Relaxed crystal structures

Bi2ScZr4N4 (P-3m1), relaxed in r2SCAN:
{"group": "P-3m1", "cell": {"a": 3.285, "c": 19.327}, "sites": [["Sc", "1a", 0, 0, 0], ["N", "2d", "1/3", "2/3", 0.0661], ["Zr", "2d", "2/3", "1/3", 0.1357], ["N", "2c", 0, 0, 0.2007], ["Zr", "2d", "1/3", "2/3", 0.2662], ["Bi", "2d", "2/3", "1/3", 0.3984]]}

Pb2ScZr4N4 (P-3m1), no spin, relaxed in r2SCAN:
{"group": "P-3m1", "cell": {"a": 3.275, "c": 19.357}, "sites": [["Sc", "1a", 0, 0, 0], ["N", "2d", "1/3", "2/3", 0.0661], ["Zr", "2d", "2/3", "1/3", 0.1352], ["N", "2c", 0, 0, 0.2013], ["Zr", "2d", "1/3", "2/3", 0.2653], ["Pb", "2d", "2/3", "1/3", 0.4043]]}

KZr10O2N9 (R-3m), relaxed in r2SCAN:
{"group": "R-3m", "cell": {"a": 3.246, "c": 90}, "sites": [["K", "3a", 0, 0, 0], ["O", "6c", 0, 0, 0.6881], ["Zr", "6c", 0, 0, 0.3684], ["N", "6c", 0, 0, 0.0487], ["Zr", "6c", 0, 0, 0.7302], ["N", "6c", 0, 0, 0.412], ["Zr", "6c", 0, 0, 0.0933], ["N", "6c", 0, 0, 0.7745], ["Zr", "6c", 0, 0, 0.4558], ["N", "6c", 0, 0, 0.1373], ["Zr", "6c", 0, 0, 0.8187], ["N", "3b", 0, 0, 0.5]]}

KTi10O2N9 (R-3m), relaxed in r2SCAN:
{"group": "R-3m", "cell": {"a": 3.002, "c": 84.136}, "sites": [["K", "3a", 0, 0, 0], ["O", "6c", 0, 0, 0.6899], ["Ti", "6c", 0, 0, 0.3703], ["N", "6c", 0, 0, 0.0507], ["Ti", "6c", 0, 0, 0.7317], ["N", "6c", 0, 0, 0.4131], ["Ti", "6c", 0, 0, 0.0944], ["N", "6c", 0, 0, 0.7754], ["Ti", "6c", 0, 0, 0.4564], ["N", "6c", 0, 0, 0.1377], ["Ti", "6c", 0, 0, 0.819], ["N", "3b", 0, 0, 0.5]]}

KZr10O2N9 (P-3m1), no spin, relaxed in r2SCAN:
{"group": "P-3m1", "cell": {"a": 3.222, "c": 30.819}, "sites": [["K", "1a", 0, 0, 0], ["O", "2d", "1/3", "2/3", 0.0626], ["Zr", "2d", "2/3", "1/3", 0.103], ["N", "2c", 0, 0, 0.143], ["Zr", "2d", "1/3", "2/3", 0.1855], ["N", "2d", "2/3", "1/3", 0.2336], ["Zr", "2d", "1/3", "2/3", 0.2804], ["N", "2c", 0, 0, 0.3221], ["Zr", "2d", "2/3", "1/3", 0.3638], ["N", "2d", "1/3", "2/3", 0.411], ["Zr", "2d", "2/3", "1/3", 0.4584], ["N", "1b", 0, 0, 0.5]]}

KZr10O2N9 (P-3m1), no spin, relaxed in r2SCAN:
{"group": "P-3m1", "cell": {"a": 3.223, "c": 30.466}, "sites": [["K", "1a", 0, 0, 0], ["O", "2d", "1/3", "2/3", 0.0634], ["Zr", "2d", "2/3", "1/3", 0.1042], ["N", "2c", 0, 0, 0.1432], ["Zr", "2d", "1/3", "2/3", 0.1898], ["N", "2c", 0, 0, 0.236], ["Zr", "2d", "2/3", "1/3", 0.2798], ["N", "2d", "1/3", "2/3", 0.3209], ["Zr", "2c", 0, 0, 0.3675], ["N", "2d", "1/3", "2/3", 0.4134], ["Zr", "2d", "2/3", "1/3", 0.4562], ["N", "1b", 0, 0, 0.5]]}

KSc2Ta3O2N3 (P3m1), relaxed in r2SCAN:
{"group": "P3m1", "cell": {"a": 3.078, "c": 16.497}, "sites": [["K", "1a", 0, 0, 0], ["O", "1b", "1/3", "2/3", 0.1201], ["Sc", "1c", "2/3", "1/3", 0.1881], ["N", "1a", 0, 0, 0.2684], ["Ta", "1b", "1/3", "2/3", 0.3481], ["N", "1a", 0, 0, 0.4306], ["Ta", "1c", "2/3", "1/3", 0.512], ["Ta", "1b", "1/3", "2/3", 0.6554], ["N", "1a", 0, 0, 0.7319], ["Sc", "1c", "2/3", "1/3", 0.813], ["O", "1b", "1/3", "2/3", 0.8817]]}

RbTi10O2N9 (R-3m), relaxed in r2SCAN:
{"group": "R-3m", "cell": {"a": 3.011, "c": 84.951}, "sites": [["Rb", "3a", 0, 0, 0], ["O", "6c", 0, 0, 0.6916], ["Ti", "6c", 0, 0, 0.3717], ["N", "6c", 0, 0, 0.052], ["Ti", "6c", 0, 0, 0.7328], ["N", "6c", 0, 0, 0.4141], ["Ti", "6c", 0, 0, 0.0952], ["N", "6c", 0, 0, 0.776], ["Ti", "6c", 0, 0, 0.4569], ["N", "6c", 0, 0, 0.138], ["Ti", "6c", 0, 0, 0.8191], ["N", "3b", 0, 0, 0.5]]}

RbSc2Zr6Ta2O2N9 (P-3m1), relaxed in r2SCAN:
{"group": "P-3m1", "cell": {"a": 3.163, "c": 30.671}, "sites": [["Rb", "1a", 0, 0, 0], ["O", "2d", "1/3", "2/3", 0.0696], ["Sc", "2d", "2/3", "1/3", 0.1053], ["N", "2c", 0, 0, 0.1478], ["Ta", "2d", "1/3", "2/3", 0.1906], ["N", "2c", 0, 0, 0.2333], ["Zr", "2d", "2/3", "1/3", 0.2798], ["N", "2d", "1/3", "2/3", 0.3198], ["Zr", "2c", 0, 0, 0.3664], ["N", "2d", "1/3", "2/3", 0.4121], ["Zr", "2d", "2/3", "1/3", 0.4566], ["N", "1b", 0, 0, 0.5]]}

ZrTaN2 (P63/mmc), no spin, relaxed in r2SCAN:
{"group": "P6_3/mmc", "cell": {"a": 3.068, "c": 11.03}, "sites": [["Zr", "2a", 0, 0, 0], ["Ta", "2d", "1/3", "2/3", 0.75], ["N", "4f", "1/3", "2/3", 0.1311]]}

KZr10O2N9 (P-3m1), relaxed in r2SCAN:
{"group": "P-3m1", "cell": {"a": 3.223, "c": 30.454}, "sites": [["K", "1a", 0, 0, 0], ["O", "2d", "1/3", "2/3", 0.0634], ["Zr", "2d", "2/3", "1/3", 0.1042], ["N", "2c", 0, 0, 0.143], ["Zr", "2d", "1/3", "2/3", 0.1897], ["N", "2c", 0, 0, 0.2359], ["Zr", "2d", "2/3", "1/3", 0.28], ["N", "2d", "1/3", "2/3", 0.3208], ["Zr", "2c", 0, 0, 0.3673], ["N", "2d", "1/3", "2/3", 0.4132], ["Zr", "2d", "2/3", "1/3", 0.4564], ["N", "1b", 0, 0, 0.5]]}

KHf10O2N9 (P-3m1), relaxed in r2SCAN:
{"group": "P-3m1", "cell": {"a": 3.178, "c": 30.171}, "sites": [["K", "1a", 0, 0, 0], ["O", "2d", "1/3", "2/3", 0.0643], ["Hf", "2d", "2/3", "1/3", 0.1052], ["N", "2c", 0, 0, 0.1439], ["Hf", "2d", "1/3", "2/3", 0.1907], ["N", "2c", 0, 0, 0.2367], ["Hf", "2d", "2/3", "1/3", 0.2805], ["N", "2d", "1/3", "2/3", 0.3212], ["Hf", "2c", 0, 0, 0.3678], ["N", "2d", "1/3", "2/3", 0.4137], ["Hf", "2d", "2/3", "1/3", 0.4565], ["N", "1b", 0, 0, 0.5]]}

KZr10O2N9 (R3m), relaxed in r2SCAN:
{"group": "R3m", "cell": {"a": 3.219, "c": 91.593}, "sites": [["K", "3a", 0, 0, -0.0015], ["O", "3a", 0, 0, 0.3541], ["Zr", "3a", 0, 0, 0.7006], ["N", "3a", 0, 0, 0.047], ["Zr", "3a", 0, 0, 0.3959], ["N", "3a", 0, 0, 0.078], ["Zr", "3a", 0, 0, 0.7592], ["N", "3a", 0, 0, 0.4394], ["Zr", "3a", 0, 0, 0.1215], ["N", "3a", 0, 0, 0.4704], ["Zr", "3a", 0, 0, 0.8179], ["N", "3a", 0, 0, 0.165], ["Zr", "3a", 0, 0, 0.5137], ["N", "3a", 0, 0, 0.196], ["Zr", "3a", 0, 0, 0.8768], ["N", "3a", 0, 0, 0.5572], ["Zr", "3a", 0, 0, 0.2392], ["N", "3a", 0, 0, 0.588], ["Zr", "3a", 0, 0, 0.9358], ["N", "3a", 0, 0, 0.2827], ["Zr", "3a", 0, 0, 0.631], ["O", "3a", 0, 0, 0.3118]]}
